Relaxed surfaces of ZrNiSi (Pnma)

Miller indices refer to the conventional cell with roughly a = 6.5 Å, b = 3.8 Å, c = 7.2 Å. A slab's termination, or an adsorbate's site, needn't be the most stable one. Unless it was free, the lattice is the bulk crystal's, which may come from another functional.

A (101) slab (8 Ni, 8 Si and 8 Zr atoms), relaxed in r2SCAN:
24
Lattice="3.7995 0 0 0 9.7167 0 0 0 23.0787" pbc="T T F"
Si 0.95 0.068 7.836
Zr 2.85 2.003 7.769
Zr 0.95 6.89 7.831
Si 0.95 3.863 8.441
Ni 2.85 5.064 8.386
Ni 2.85 8.844 8.505
Ni 0.95 1.719 9.607
Si 2.85 6.86 9.775
Ni 0.95 5.64 10.227
Si 2.85 0.909 10.625
Zr 2.85 3.67 10.635
Zr 0.95 8.635 10.593
Zr 0.95 1.742 12.444
Si 0.95 4.503 12.453
Zr 2.85 6.494 12.486
Ni 2.85 9.489 12.852
Si 0.95 8.269 13.304
Ni 2.85 3.694 13.471
Si 2.85 1.549 14.638
Ni 0.95 6.285 14.574
Ni 0.95 0.348 14.692
Si 2.85 5.344 15.243
Zr 2.85 8.238 15.247
Zr 0.95 3.41 15.309

A (101) slab with H added as an adsorbate (1 H, 16 Ni, 16 Si and 16 Zr atoms), relaxed in r2SCAN with the first 24 atoms held:
49
Lattice="7.5989 0 0 0 9.7167 0 0 0 23.0787" pbc="T T F"
Zr 2.85 2.003 6.519
Zr 6.649 2.003 6.519
Si 0.95 0.068 6.586
Si 4.749 0.068 6.586
Zr 0.95 6.89 6.581
Zr 4.749 6.89 6.581
Ni 2.85 5.064 7.136
Ni 6.649 5.064 7.136
Si 0.95 3.863 7.191
Si 4.749 3.863 7.191
Ni 2.85 8.844 7.255
Ni 6.649 8.844 7.255
Ni 0.95 1.719 8.357
Ni 4.749 1.719 8.357
Si 2.85 6.86 8.525
Si 6.649 6.86 8.525
Ni 0.95 5.64 8.977
Ni 4.749 5.64 8.977
Zr 0.95 8.635 9.343
Zr 4.749 8.635 9.343
Si 2.85 0.909 9.375
Si 6.649 0.909 9.375
Zr 2.85 3.67 9.385
Zr 6.649 3.67 9.385
Zr 0.95 1.74 11.225
Zr 4.749 1.751 11.19
Si 0.95 4.503 11.203
Si 4.749 4.509 11.209
Zr 2.854 6.492 11.231
Zr 6.645 6.492 11.231
Ni 2.848 9.493 11.641
Ni 6.65 9.493 11.641
Si 0.95 8.253 12.013
Si 4.749 8.26 12.076
Ni 2.849 3.693 12.215
Ni 6.65 3.693 12.215
Ni 0.95 6.263 13.282
Ni 4.749 6.265 13.307
Si 2.862 1.571 13.38
Si 6.636 1.571 13.38
Ni 0.95 0.331 13.494
Ni 4.749 0.345 13.451
Si 2.849 5.348 13.993
Si 6.65 5.348 13.993
Zr 2.826 8.23 14.011
Zr 6.673 8.23 14.011
Zr 0.95 3.427 14.074
Zr 4.749 3.418 14.061
H 0.95 9.089 14.829

A (101) slab with H added as an adsorbate (1 H, 16 Ni, 16 Si and 16 Zr atoms), relaxed in r2SCAN with the first 24 atoms held:
49
Lattice="7.5989 0 0 0 9.7167 0 0 0 23.0787" pbc="T T F"
Zr 2.85 2.003 6.519
Zr 6.649 2.003 6.519
Si 0.95 0.068 6.586
Si 4.749 0.068 6.586
Zr 0.95 6.89 6.581
Zr 4.749 6.89 6.581
Ni 2.85 5.064 7.136
Ni 6.649 5.064 7.136
Si 0.95 3.863 7.191
Si 4.749 3.863 7.191
Ni 2.85 8.844 7.255
Ni 6.649 8.844 7.255
Ni 0.95 1.719 8.357
Ni 4.749 1.719 8.357
Si 2.85 6.86 8.525
Si 6.649 6.86 8.525
Ni 0.95 5.64 8.977
Ni 4.749 5.64 8.977
Zr 0.95 8.635 9.343
Zr 4.749 8.635 9.343
Si 2.85 0.909 9.375
Si 6.649 0.909 9.375
Zr 2.85 3.67 9.385
Zr 6.649 3.67 9.385
Zr 0.95 1.761 11.177
Zr 4.749 1.778 11.178
Si 0.95 4.482 11.15
Si 4.749 4.529 11.179
Zr 2.805 6.505 11.293
Zr 6.694 6.505 11.293
Ni 2.851 9.523 11.611
Ni 6.647 9.523 11.611
Si 0.95 8.322 12.07
Si 4.749 8.309 12.069
Ni 2.848 3.733 12.192
Ni 6.651 3.733 12.192
Ni 4.749 0.436 13.425
Ni 0.95 0.482 13.384
Si 2.861 1.632 13.393
Si 6.638 1.632 13.393
Ni 4.749 6.42 13.409
Ni 0.95 6.614 13.749
Zr 0.95 3.517 14.018
Zr 4.749 3.514 14.03
Si 2.841 5.414 13.966
Si 6.658 5.414 13.966
Zr 2.854 8.34 14.053
Zr 6.644 8.34 14.053
H 0.95 7.704 14.988

A (101) slab with N added as an adsorbate (1 N, 16 Ni, 16 Si and 16 Zr atoms), relaxed in r2SCAN with the first 24 atoms held:
49
Lattice="7.5989 0 0 0 9.7167 0 0 0 23.0787" pbc="T T F"
Zr 2.85 2.003 6.519
Zr 6.649 2.003 6.519
Si 0.95 0.068 6.586
Si 4.749 0.068 6.586
Zr 0.95 6.89 6.581
Zr 4.749 6.89 6.581
Ni 2.85 5.064 7.136
Ni 6.649 5.064 7.136
Si 0.95 3.863 7.191
Si 4.749 3.863 7.191
Ni 2.85 8.844 7.255
Ni 6.649 8.844 7.255
Ni 0.95 1.719 8.357
Ni 4.749 1.719 8.357
Si 2.85 6.86 8.525
Si 6.649 6.86 8.525
Ni 0.95 5.64 8.977
Ni 4.749 5.64 8.977
Zr 0.95 8.635 9.343
Zr 4.749 8.635 9.343
Si 2.85 0.909 9.375
Si 6.649 0.909 9.375
Zr 2.85 3.67 9.385
Zr 6.649 3.67 9.385
Zr 0.95 1.739 11.187
Zr 4.749 1.738 11.212
Si 0.95 4.51 11.214
Si 4.749 4.504 11.202
Zr 2.841 6.501 11.218
Zr 6.658 6.501 11.218
Ni 2.837 9.476 11.649
Ni 6.662 9.476 11.649
Si 4.749 8.279 11.993
Ni 2.849 3.701 12.21
Ni 6.65 3.701 12.21
Si 0.95 8.244 12.161
Ni 4.749 6.146 13.171
Ni 0.95 6.183 13.24
Ni 0.95 0.358 13.441
Si 2.829 1.558 13.355
Si 6.67 1.558 13.355
Ni 4.749 0.416 13.48
Si 2.843 5.318 14
Si 6.655 5.318 14
Zr 0.95 3.392 14.072
Zr 4.749 3.405 14.068
Zr 3.06 8.18 14.158
Zr 6.438 8.18 14.158
N 4.749 8.834 14.995

A (101) slab with N added as an adsorbate (1 N, 16 Ni, 16 Si and 16 Zr atoms), relaxed in r2SCAN with the first 24 atoms held:
49
Lattice="7.5989 0 0 0 9.7167 0 0 0 23.0787" pbc="T T F"
Zr 2.85 2.003 6.519
Zr 6.649 2.003 6.519
Si 0.95 0.068 6.586
Si 4.749 0.068 6.586
Zr 0.95 6.89 6.581
Zr 4.749 6.89 6.581
Ni 2.85 5.064 7.136
Ni 6.649 5.064 7.136
Si 0.95 3.863 7.191
Si 4.749 3.863 7.191
Ni 2.85 8.844 7.255
Ni 6.649 8.844 7.255
Ni 0.95 1.719 8.357
Ni 4.749 1.719 8.357
Si 2.85 6.86 8.525
Si 6.649 6.86 8.525
Ni 0.95 5.64 8.977
Ni 4.749 5.64 8.977
Zr 0.95 8.635 9.343
Zr 4.749 8.635 9.343
Si 2.85 0.909 9.375
Si 6.649 0.909 9.375
Zr 2.85 3.67 9.385
Zr 6.649 3.67 9.385
Zr 0.931 1.752 11.225
Zr 4.768 1.752 11.225
Si 0.935 4.491 11.196
Si 4.764 4.491 11.196
Zr 2.85 6.475 11.18
Zr 6.649 6.474 11.198
Ni 6.649 9.444 11.617
Ni 2.85 9.453 11.572
Si 0.957 8.169 12.086
Si 4.742 8.169 12.086
Ni 2.85 3.808 12.247
Ni 6.649 3.758 12.342
Ni 0.952 5.945 13.155
Ni 4.747 5.945 13.155
Si 2.85 1.445 13.255
Si 6.649 1.522 13.378
Ni 0.932 0.256 13.46
Ni 4.767 0.256 13.46
Zr 6.649 8.113 14.009
Zr 2.85 8.203 14.036
Si 6.649 5.24 14.222
Zr 1.131 3.299 14.312
Zr 4.569 3.299 14.312
Si 2.85 5.469 14.262
N 2.85 4.016 15.281

A (101) slab (16 Ni, 16 Si and 16 Zr atoms), relaxed in HSE06+D4 with the first 24 atoms held:
48
Lattice="7.5989 0 0 0 9.7167 0 0 0 23.0787" pbc="T T F"
Zr 2.85 2.003 6.519
Zr 6.649 2.003 6.519
Si 0.95 0.068 6.586
Si 4.749 0.068 6.586
Zr 0.95 6.89 6.581
Zr 4.749 6.89 6.581
Ni 2.85 5.064 7.136
Ni 6.649 5.064 7.136
Si 0.95 3.863 7.191
Si 4.749 3.863 7.191
Ni 2.85 8.844 7.255
Ni 6.649 8.844 7.255
Ni 0.95 1.719 8.357
Ni 4.749 1.719 8.357
Si 2.85 6.86 8.525
Si 6.649 6.86 8.525
Ni 0.95 5.64 8.977
Ni 4.749 5.64 8.977
Zr 0.95 8.635 9.343
Zr 4.749 8.635 9.343
Si 2.85 0.909 9.375
Si 6.649 0.909 9.375
Zr 2.85 3.67 9.385
Zr 6.649 3.67 9.385
Zr 0.95 1.735 11.159
Zr 4.749 1.735 11.159
Si 0.95 4.509 11.173
Si 4.749 4.509 11.173
Zr 2.85 6.493 11.201
Zr 6.649 6.493 11.201
Ni 2.85 9.479 11.556
Ni 6.649 9.479 11.556
Si 0.95 8.275 12.012
Si 4.749 8.275 12.012
Ni 2.85 3.685 12.156
Ni 6.649 3.685 12.156
Si 2.85 1.572 13.33
Si 6.649 1.572 13.33
Ni 0.95 6.295 13.272
Ni 4.749 6.295 13.272
Ni 0.95 0.366 13.386
Ni 4.749 0.366 13.386
Si 2.85 5.335 13.896
Si 6.649 5.335 13.896
Zr 2.85 8.231 13.925
Zr 6.649 8.231 13.925
Zr 0.95 3.417 14.013
Zr 4.749 3.417 14.013

A (101) slab with H added as an adsorbate (1 H, 16 Ni, 16 Si and 16 Zr atoms), relaxed in HSE06+D4 with the first 24 atoms held:
49
Lattice="7.5989 0 0 0 9.7167 0 0 0 23.0787" pbc="T T F"
Zr 2.85 2.003 6.519
Zr 6.649 2.003 6.519
Si 0.95 0.068 6.586
Si 4.749 0.068 6.586
Zr 0.95 6.89 6.581
Zr 4.749 6.89 6.581
Ni 2.85 5.064 7.136
Ni 6.649 5.064 7.136
Si 0.95 3.863 7.191
Si 4.749 3.863 7.191
Ni 2.85 8.844 7.255
Ni 6.649 8.844 7.255
Ni 0.95 1.719 8.357
Ni 4.749 1.719 8.357
Si 2.85 6.86 8.525
Si 6.649 6.86 8.525
Ni 0.95 5.64 8.977
Ni 4.749 5.64 8.977
Zr 0.95 8.635 9.343
Zr 4.749 8.635 9.343
Si 2.85 0.909 9.375
Si 6.649 0.909 9.375
Zr 2.85 3.67 9.385
Zr 6.649 3.67 9.385
Zr 0.95 1.732 11.193
Zr 4.749 1.74 11.155
Si 0.95 4.501 11.173
Si 4.749 4.509 11.179
Zr 2.855 6.481 11.204
Zr 6.644 6.481 11.204
Ni 2.842 9.48 11.601
Ni 6.656 9.48 11.601
Si 0.95 8.237 11.967
Si 4.749 8.257 12.037
Ni 2.852 3.682 12.156
Ni 6.646 3.682 12.156
Ni 0.95 6.265 13.247
Si 2.861 1.586 13.326
Si 6.637 1.586 13.326
Ni 4.749 6.273 13.278
Ni 0.95 0.323 13.438
Ni 4.749 0.356 13.394
Si 2.849 5.329 13.908
Si 6.649 5.329 13.908
Zr 2.819 8.219 13.94
Zr 6.68 8.219 13.94
Zr 0.95 3.425 14.035
Zr 4.749 3.414 14.026
H 0.95 9.044 14.752

A (101) slab with N added as an adsorbate (1 N, 16 Ni, 16 Si and 16 Zr atoms), relaxed in HSE06+D4 with the first 24 atoms held:
49
Lattice="7.5989 0 0 0 9.7167 0 0 0 23.0787" pbc="T T F"
Zr 2.85 2.003 6.519
Zr 6.649 2.003 6.519
Si 0.95 0.068 6.586
Si 4.749 0.068 6.586
Zr 0.95 6.89 6.581
Zr 4.749 6.89 6.581
Ni 2.85 5.064 7.136
Ni 6.649 5.064 7.136
Si 0.95 3.863 7.191
Si 4.749 3.863 7.191
Ni 2.85 8.844 7.255
Ni 6.649 8.844 7.255
Ni 0.95 1.719 8.357
Ni 4.749 1.719 8.357
Si 2.85 6.86 8.525
Si 6.649 6.86 8.525
Ni 0.95 5.64 8.977
Ni 4.749 5.64 8.977
Zr 0.95 8.635 9.343
Zr 4.749 8.635 9.343
Si 2.85 0.909 9.375
Si 6.649 0.909 9.375
Zr 2.85 3.67 9.385
Zr 6.649 3.67 9.385
Zr 0.95 1.719 11.156
Zr 4.749 1.741 11.174
Si 0.95 4.508 11.191
Si 4.749 4.509 11.178
Zr 2.833 6.494 11.189
Zr 6.665 6.494 11.189
Ni 2.844 9.467 11.598
Ni 6.655 9.467 11.598
Si 4.749 8.259 11.941
Ni 2.847 3.679 12.13
Ni 6.651 3.679 12.13
Si 0.95 8.247 12.114
Ni 4.749 6.148 13.134
Ni 0.95 6.214 13.234
Si 2.838 1.579 13.307
Si 6.661 1.579 13.307
Ni 0.95 0.375 13.382
Ni 4.749 0.395 13.393
Si 2.843 5.286 13.895
Si 6.656 5.286 13.895
Zr 0.95 3.386 14.032
Zr 4.749 3.4 14.038
Zr 3.082 8.173 14.092
Zr 6.417 8.173 14.092
N 4.749 8.805 14.93
